Relaxed surfaces of Ca2ZrF8 (I-42m)

Miller indices refer to the conventional cell with roughly a = 5.3 Å, c = 11.3 Å. A slab's termination, or an adsorbate's site, needn't be the most stable one. Unless it was free, the lattice is the bulk crystal's, which may come from another functional.

A (112) slab (8 Ca, 32 F and 4 Zr atoms), relaxed in r2SCAN with the first 20 atoms held:
44
Lattice="6.7065 0 0 0 7.354 0 0 0 28.2982" pbc="T T F"
F 3.159 2.359 11.528
F 3.159 4.995 11.528
F 0.809 0 11.563
F 0.238 3.677 12.434
Zr 4.69 3.677 12.532
F 5.214 1.76 12.875
F 5.214 5.595 12.875
Ca 6.31 0 13.593
F 3.202 0 13.66
F 3.116 3.677 13.792
Ca 1.055 3.677 14.545
F 1.143 1.318 14.603
F 5.499 3.677 14.638
F 1.143 6.036 14.603
F 4.929 0 15.509
Zr 2.674 0 15.607
F 3.198 1.917 15.95
F 3.198 5.437 15.95
F 1.186 3.677 16.735
Ca 4.294 3.677 16.668
F 6.462 0 7.617
Zr 0.29 0 9.436
F 2.318 0 9.405
F 0.595 1.988 9.554
F 0.595 5.366 9.554
F 5.185 0 10.322
Ca 1.493 3.677 10.639
F 5.248 3.677 10.655
Ca 3.242 0 11.439
F 1.145 0 16.902
F 5.802 2.336 17.618
F 5.802 5.018 17.618
F 3.577 0 17.706
Ca 5.825 0 17.666
F 2.819 3.677 18.529
Zr 0.59 3.677 18.701
F 0.922 1.625 19.08
F 0.922 5.729 19.08
Ca 2.436 0 19.642
F 5.644 3.677 19.856
F 1.363 3.677 20.606
Ca 3.583 3.677 20.628
F 3.57 1.515 20.662
F 3.57 5.839 20.662

A (110) slab (6 Ca, 24 F and 3 Zr atoms), relaxed in r2SCAN with the first 13 atoms held:
33
Lattice="6.7065 0 0 -2.6744 6.1501 0 0 0 26.209" pbc="T T F"
F 6.183 0.343 11.187
F 1.493 3.418 11.345
F -1.143 5.146 11.787
Zr 0 0 13.105
F 1.575 1.26 13.105
Ca 3.635 2.014 13.105
F -0.809 2.106 13.105
Ca 0.397 4.137 13.105
F 3.504 4.203 13.105
F 1.778 6.052 13.105
F -1.143 5.146 14.422
F 1.493 3.418 14.864
F 6.183 0.343 15.022
F 1.296 3.547 7.582
F 3.451 2.134 8.283
F 1.245 1.14 9.227
F 3.484 4.554 9.227
Zr 1.949 3.119 9.337
Ca 5.042 1.091 9.439
F -0.377 3.022 9.521
F 1.11 5.29 9.521
Ca -1.104 5.121 9.594
F 3.548 2.071 10.781
F 3.548 2.071 15.428
Ca -1.104 5.121 16.615
F -0.377 3.022 16.688
F 1.11 5.29 16.688
Ca 5.042 1.091 16.77
Zr 1.949 3.119 16.872
F 1.245 1.14 16.982
F 3.484 4.554 16.982
F 3.451 2.134 17.926
F 1.296 3.547 18.627

A (111) slab (12 Ca, 48 F and 6 Zr atoms), relaxed in r2SCAN with the first 29 atoms held:
66
Lattice="7.354 0 0 -3.677 11.8045 0 0 0 27.5951" pbc="T T F"
F 1.917 0.595 11.469
F 5.437 0.595 11.469
Ca 3.677 1.84 11.877
F 3.677 7.48 12.339
Ca 0 3.49 12.418
F 2.359 3.589 12.451
F 4.995 3.589 12.451
F 0 10.662 12.751
F 3.677 10.612 12.901
Zr 3.677 5.33 13.021
F 0 1.33 13.097
F -1.76 5.924 13.216
F 1.76 5.924 13.216
Ca 0 7.169 13.624
F 3.677 1.005 14.086
Ca 3.677 8.819 14.165
F -1.318 8.919 14.198
F 1.318 8.919 14.198
F 0 4.187 14.498
F 3.677 4.138 14.648
F 3.677 6.659 14.844
Zr 0 10.659 14.768
F -1.917 11.254 14.963
F 1.917 11.254 14.963
Ca 0 0.694 15.371
F 0 6.335 15.833
Ca 3.677 2.344 15.912
F 1.318 2.444 15.945
F 6.036 2.444 15.945
F 0 5.714 7.875
F 0 8.666 8.909
F 3.677 11.622 9.285
Zr 0 6.697 9.496
F -1.98 7.034 9.491
F 1.98 7.034 9.491
Ca 3.677 8.199 10.285
F 0 2.036 10.696
F -2.289 9.948 10.733
F 2.289 9.948 10.733
Ca 0 9.996 10.692
F 0 5.217 10.844
F 3.677 5.366 11.059
Zr 0 0.004 11.209
F 0 7.852 11.396
F 3.677 9.187 16.34
F 0 9.48 16.402
F 3.677 0.212 16.52
Zr 0 4.187 16.573
F 2.031 4.594 16.837
F 5.323 4.594 16.837
Ca 3.677 6.053 16.944
F 3.677 11.448 17.449
F -2.297 7.546 17.755
F 2.297 7.546 17.755
Ca 0 7.709 17.757
F 0 2.954 18.155
F 0 5.517 18.169
Zr 3.677 9.283 18.421
F -1.602 9.739 18.617
F 1.602 9.739 18.617
Ca 0 11.372 18.679
Ca 0 0.994 19.22
F 2.165 1.01 19.17
F 5.189 1.01 19.17
F 3.677 8.066 19.907
F 3.677 10.689 19.91
